Relaxed structures: Fm-3m CoSi2(111) on Fm-3m ScAs(100)

6 cells of CoSi2(111) on 5 of ScAs(100), with [10-1] along [011]; the film is strained by +3.1% and −0.8% in the plane and −0.5% along its normal. The learned potential PET-MAD placed the film on the substrate, for up to three pairs of terminations. DFT then relaxed up to 6 Å on each side of the interface, with the rest of the substrate held and the rest of the film rigid, and the same atoms of each slab alone.

The interface (25 As, 24 Co, 25 Sc and 48 Si atoms), relaxed in r2SCAN+rVV10:
122
Lattice="3.868 0 0 0 19.3402 0 0 0 38.4" pbc="T T F"
As 1.936 1.936 7.457
As 1.936 5.804 7.457
As 1.936 9.672 7.457
As 1.936 13.54 7.457
As 1.936 17.408 7.457
Sc 3.866 0.005 7.638
Sc 3.866 3.873 7.638
Sc 3.866 7.741 7.638
Sc 3.866 11.609 7.638
Sc 3.866 15.477 7.638
As 3.867 0.001 10.277
Sc 1.934 1.936 10.255
As 3.867 3.869 10.277
Sc 1.934 5.804 10.255
As 3.867 7.737 10.277
Sc 1.934 9.672 10.255
As 3.867 11.605 10.277
Sc 1.934 13.54 10.255
As 3.867 15.473 10.277
Sc 1.934 17.408 10.255
Sc 0 0 12.995
As 1.934 1.934 12.995
Sc 0 3.868 12.995
As 1.934 5.802 12.995
Sc 0 7.736 12.995
As 1.934 9.67 12.995
Sc 0 11.604 12.995
As 1.934 13.538 12.995
Sc 0 15.472 12.995
As 1.934 17.406 12.995
Sc 1.925 1.935 15.607
As 3.851 0.008 15.725
As 3.855 3.891 15.667
Sc 1.911 5.811 15.697
Sc 1.927 9.629 15.695
As 0.001 11.596 15.716
Sc 1.943 13.566 15.735
Sc 1.917 17.439 15.71
As 3.851 7.704 15.772
As 0 15.514 15.807
As 1.862 1.992 18.257
Sc 3.773 3.79 18.282
Sc 3.867 11.535 18.346
Sc 3.807 0.169 18.421
Sc 3.831 7.668 18.516
As 1.912 9.577 18.451
Sc 0.051 15.52 18.538
As 1.832 5.69 18.64
As 1.969 13.503 18.584
As 1.877 17.61 18.642
Si 2.207 1.824 20.62
Si 0.357 5.008 20.704
Si 2.148 8.381 20.676
Si 2.083 14.719 20.705
Si 0.275 17.745 20.657
Co 2.302 6.158 21.048
Si 0.196 11.467 20.96
Co 2.228 18.894 20.982
Co 0.25 2.883 21.289
Co 0.218 9.297 21.321
Co 2.131 12.524 21.294
Co 0.144 15.71 21.332
Si 0.274 0.67 21.901
Si 2.203 3.937 22.028
Si 0.312 7.134 21.998
Si 2.151 10.361 22.108
Si 0.195 13.604 22.089
Si 2.117 16.792 22.08
Si 2.211 6.094 23.493
Si 2.187 18.979 23.453
Si 0.25 2.867 23.569
Si 0.23 9.302 23.615
Si 2.155 12.542 23.602
Si 0.215 15.762 23.62
Co 0.254 0.676 24.2
Co 2.183 3.937 24.289
Co 0.271 7.117 24.255
Co 2.162 10.356 24.332
Co 0.223 13.587 24.332
Co 2.151 16.85 24.319
Si 2.188 1.738 25.017
Si 0.25 4.968 25.05
Si 2.194 8.168 25.046
Si 0.227 11.416 25.059
Si 2.159 14.664 25.054
Si 0.222 17.891 25.052
Si 0.239 0.733 26.597
Si 2.173 3.956 26.597
Si 0.239 7.179 26.597
Si 2.173 10.403 26.597
Si 0.239 13.626 26.597
Si 2.173 16.85 26.597
Co 2.171 1.779 27.343
Co 0.237 5.003 27.343
Co 2.171 8.226 27.343
Co 0.237 11.449 27.343
Co 2.171 14.673 27.343
Co 0.237 17.896 27.343
Si 0.239 2.834 28.099
Si 2.173 6.057 28.099
Si 0.239 9.281 28.099
Si 2.173 12.504 28.099
Si 0.239 15.727 28.099
Si 2.173 18.951 28.099
Si 2.169 1.792 29.642
Si 0.235 5.015 29.642
Si 2.169 8.239 29.642
Si 0.235 11.462 29.642
Si 2.169 14.686 29.642
Si 0.235 17.909 29.642
Co 0.234 2.847 30.391
Co 2.168 6.07 30.391
Co 0.234 9.293 30.391
Co 2.168 12.517 30.391
Co 0.234 15.74 30.391
Co 2.168 18.963 30.391
Si 0.233 0.682 31
Si 2.167 3.905 31
Si 0.233 7.128 31
Si 2.167 10.352 31
Si 0.233 13.575 31
Si 2.167 16.799 31

The strained slab of Fm-3m CoSi2(111) alone (24 Co and 48 Si atoms), relaxed in r2SCAN+rVV10:
72
Lattice="3.868 0 0 0 19.3402 0 0 0 24" pbc="T T F"
Si 2.164 1.763 6.836
Si 0.23 4.986 6.836
Si 2.164 8.21 6.837
Si 0.23 11.433 6.836
Si 2.164 14.656 6.836
Si 0.23 17.88 6.836
Co 0.23 2.817 7.455
Co 2.164 6.04 7.455
Co 0.23 9.264 7.455
Co 2.164 12.487 7.455
Co 0.23 15.711 7.455
Co 2.164 18.934 7.455
Si 0.23 0.656 8.189
Si 2.164 3.879 8.189
Si 0.23 7.102 8.189
Si 2.164 10.326 8.189
Si 0.23 13.549 8.189
Si 2.164 16.773 8.189
Si 0.231 2.853 9.74
Si 2.165 6.076 9.74
Si 0.231 9.299 9.74
Si 2.165 12.523 9.74
Si 0.231 15.746 9.74
Si 2.165 18.969 9.74
Co 0.231 0.684 10.484
Co 2.165 3.907 10.484
Co 0.231 7.13 10.484
Co 2.165 10.354 10.484
Co 0.231 13.577 10.484
Co 2.165 16.801 10.484
Si 2.165 1.73 11.205
Si 0.231 4.954 11.205
Si 2.165 8.177 11.205
Si 0.231 11.4 11.205
Si 2.165 14.624 11.205
Si 0.231 17.847 11.205
Si 0.231 0.708 12.773
Si 2.165 3.931 12.773
Si 0.231 7.154 12.773
Si 2.165 10.378 12.773
Si 0.231 13.601 12.773
Si 2.165 16.825 12.773
Co 2.163 1.754 13.519
Co 0.229 4.977 13.519
Co 2.163 8.201 13.519
Co 0.229 11.424 13.519
Co 2.163 14.648 13.519
Co 0.229 17.871 13.519
Si 0.231 2.809 14.275
Si 2.166 6.032 14.275
Si 0.231 9.256 14.275
Si 2.166 12.479 14.275
Si 0.231 15.702 14.275
Si 2.166 18.926 14.275
Si 2.161 1.767 15.818
Si 0.227 4.99 15.818
Si 2.161 8.214 15.818
Si 0.227 11.437 15.818
Si 2.161 14.66 15.818
Si 0.227 17.884 15.818
Co 0.226 2.822 16.567
Co 2.16 6.045 16.567
Co 0.226 9.268 16.567
Co 2.16 12.492 16.567
Co 0.226 15.715 16.567
Co 2.16 18.938 16.567
Si 0.226 0.657 17.176
Si 2.16 3.88 17.176
Si 0.226 7.103 17.176
Si 2.16 10.327 17.176
Si 0.226 13.55 17.176
Si 2.16 16.773 17.176
